Relaxed structures from a DFT study of Ge on Si's site next to interstitial H in Si (Fd-3m)

They can include metastable forms and reference structures, such as a clean host or a free molecule. Learned potentials proposed many of the starting structures, and made any amorphous part.

A periodic cell (GeHSi215, net moment 1 μB), relaxed in HSE06:
217
Lattice="16.3327 0 0 0 0 16.3327 0 -16.3327 0" pbc="T T T"
Si 0.678 -15.653 0.68
Si 11.563 -15.659 0.687
Si 6.087 -15.646 0.674
Si 3.393 -12.921 0.677
Si 8.84 -12.937 0.687
Si 14.286 -12.934 0.683
Si 0.675 -10.21 0.681
Si 6.123 -10.209 0.681
Si 11.566 -10.213 0.683
Si 3.396 -7.492 0.681
Si 8.847 -7.489 0.68
Si 14.29 -7.492 0.681
Si 0.675 -4.771 0.681
Si 6.132 -4.78 0.657
Si 11.579 -4.774 0.677
Si 8.854 -2.08 0.674
Si 3.387 -2.035 0.657
Si 14.291 -2.044 0.681
Si 4.751 -14.275 2.039
Si 10.201 -14.299 2.047
Si 15.65 -14.292 2.043
Si 2.035 -11.566 2.044
Si 7.483 -11.568 2.044
Si 12.924 -11.575 2.044
Si 15.644 -8.856 2.043
Si 4.762 -8.848 2.042
Si 10.207 -8.85 2.043
Si 2.025 -6.142 2.042
Si 7.486 -6.129 2.041
Si 12.933 -6.132 2.044
Si 4.73 -3.438 1.975
Si 10.224 -3.416 2.039
Si 15.652 -3.405 2.042
Si 2.038 -0.681 2.041
Si 12.931 -0.684 2.044
Ge 7.462 -0.705 2.066
Si 14.291 -15.653 3.405
Si 3.387 -15.629 3.395
Si 8.854 -15.646 3.44
Si 0.673 -12.927 3.405
Si 6.123 -12.928 3.405
Si 11.565 -12.935 3.407
Si 3.401 -10.208 3.404
Si 8.846 -10.209 3.405
Si 14.285 -10.215 3.405
Si 0.669 -7.498 3.403
Si 6.124 -7.488 3.403
Si 11.573 -7.494 3.405
Si 3.394 -4.773 3.378
Si 8.871 -4.78 3.395
Si 14.292 -4.766 3.404
Si 0.679 -2.043 3.403
Si 11.572 -2.044 3.405
Si 5.975 -2.193 3.553
H 5.041 -3.126 4.487
Si 2.03 -14.284 4.77
Si 7.488 -14.275 4.776
Si 12.933 -14.29 4.767
Si 4.761 -11.568 4.766
Si 10.21 -11.567 4.767
Si 15.65 -11.566 4.767
Si 2.044 -8.844 4.765
Si 7.486 -8.848 4.765
Si 12.934 -8.85 4.767
Si 4.773 -6.111 4.754
Si 10.216 -6.138 4.77
Si 15.656 -6.124 4.765
Si 2.056 -3.394 4.755
Si 7.553 -3.438 4.798
Si 12.931 -3.406 4.766
Si 10.224 -0.679 4.776
Si 15.652 -0.681 4.765
Si 4.73 -0.615 4.798
Si 0.675 -15.653 6.131
Si 6.132 -15.629 6.141
Si 11.579 -15.649 6.134
Si 3.4 -12.929 6.128
Si 8.851 -12.921 6.134
Si 14.291 -12.928 6.128
Si 0.682 -10.206 6.126
Si 6.124 -10.208 6.127
Si 11.572 -10.208 6.128
Si 3.41 -7.476 6.118
Si 8.847 -7.492 6.131
Si 14.294 -7.485 6.126
Si 0.691 -4.757 6.118
Si 6.149 -4.773 6.133
Si 11.571 -4.767 6.128
Si 3.394 -2.018 6.133
Si 8.871 -2.035 6.141
Si 14.292 -2.043 6.127
Si 4.758 -14.284 7.498
Si 10.209 -14.291 7.49
Si 15.648 -14.291 7.489
Si 2.039 -11.569 7.489
Si 7.484 -11.566 7.492
Si 12.93 -11.57 7.49
Si 10.209 -8.852 7.489
Si 4.762 -8.844 7.484
Si 15.653 -8.846 7.487
Si 2.046 -6.121 7.482
Si 7.485 -6.142 7.502
Si 12.931 -6.128 7.489
Si 4.773 -3.394 7.471
Si 10.216 -3.409 7.498
Si 15.656 -3.405 7.484
Si 2.025 -0.682 7.502
Si 7.486 -0.681 7.489
Si 12.933 -0.684 7.492
Si 8.847 -15.653 8.849
Si 0.678 -12.931 8.849
Si 3.401 -10.206 8.845
Si 14.291 -10.208 8.848
Si 0.683 -7.484 8.844
Si 11.569 -7.489 8.849
Si 3.41 -4.757 8.837
Si 14.294 -4.766 8.845
Si 6.124 -2.043 8.849
Si 3.396 -15.653 8.852
Si 14.29 -15.653 8.852
Si 6.123 -12.926 8.854
Si 11.569 -12.931 8.852
Si 8.846 -10.21 8.852
Si 6.124 -7.498 8.858
Si 8.847 -4.771 8.852
Si 0.669 -2.043 8.858
Si 11.573 -2.044 8.854
Si 2.038 -14.291 10.212
Si 7.485 -14.292 10.21
Si 12.927 -14.293 10.213
Si 4.76 -11.566 10.21
Si 10.206 -11.573 10.213
Si 15.65 -11.57 10.21
Si 7.485 -8.856 10.216
Si 2.04 -8.846 10.207
Si 12.929 -8.85 10.21
Si 4.762 -6.124 10.205
Si 10.209 -6.129 10.212
Si 15.653 -6.127 10.207
Si 2.043 -3.405 10.205
Si 7.486 -3.405 10.208
Si 12.934 -3.407 10.21
Si 4.762 -0.681 10.208
Si 10.207 -0.682 10.21
Si 15.644 -0.683 10.216
Si 0.675 -15.653 11.571
Si 6.123 -15.653 11.569
Si 11.566 -15.655 11.574
Si 3.399 -12.928 11.569
Si 8.845 -12.934 11.574
Si 14.289 -12.932 11.572
Si 0.679 -10.208 11.569
Si 6.123 -10.215 11.575
Si 11.568 -10.211 11.572
Si 3.401 -7.485 11.566
Si 8.846 -7.492 11.57
Si 14.291 -7.488 11.569
Si 0.682 -4.766 11.566
Si 6.124 -4.766 11.568
Si 11.572 -4.768 11.569
Si 3.401 -2.043 11.568
Si 8.846 -2.044 11.569
Si 14.285 -2.044 11.575
Si 4.761 -14.29 12.927
Si 10.203 -14.296 12.936
Si 15.647 -14.293 12.933
Si 2.038 -11.57 12.931
Si 7.483 -11.575 12.936
Si 12.927 -11.573 12.933
Si 10.206 -8.852 12.933
Si 4.76 -8.85 12.926
Si 15.65 -8.85 12.931
Si 2.039 -6.128 12.929
Si 7.484 -6.132 12.927
Si 12.93 -6.129 12.931
Si 4.761 -3.406 12.929
Si 10.21 -3.406 12.927
Si 15.65 -3.407 12.926
Si 2.035 -0.684 12.927
Si 7.483 -0.684 12.929
Si 12.924 -0.684 12.936
Si 8.84 -15.659 14.297
Si 14.286 -15.655 14.295
Si 3.393 -15.649 14.281
Si 0.676 -12.931 14.292
Si 6.12 -12.935 14.295
Si 11.565 -12.935 14.295
Si 3.399 -10.208 14.289
Si 8.845 -10.213 14.294
Si 14.289 -10.211 14.292
Si 0.678 -7.489 14.292
Si 6.123 -7.494 14.287
Si 11.569 -7.491 14.291
Si 3.4 -4.767 14.289
Si 8.851 -4.774 14.281
Si 14.291 -4.768 14.289
Si 0.673 -2.044 14.287
Si 6.123 -2.044 14.289
Si 11.565 -2.047 14.295
Si 4.758 -6.138 15.644
Si 2.03 -3.409 15.645
Si 7.488 -3.416 15.636
Si 4.751 -0.679 15.636
Si 2.038 -14.291 15.651
Si 7.48 -14.299 15.659
Si 12.924 -14.296 15.657
Si 4.761 -11.567 15.651
Si 10.203 -11.576 15.657
Si 15.647 -11.573 15.654
Si 2.038 -8.852 15.652
Si 12.927 -8.852 15.654
Si 7.485 -8.85 15.653
Si 10.209 -6.129 15.651
Si 15.648 -6.129 15.652
Si 12.933 -3.406 15.65
Si 10.201 -0.687 15.659
Si 15.65 -0.682 15.653
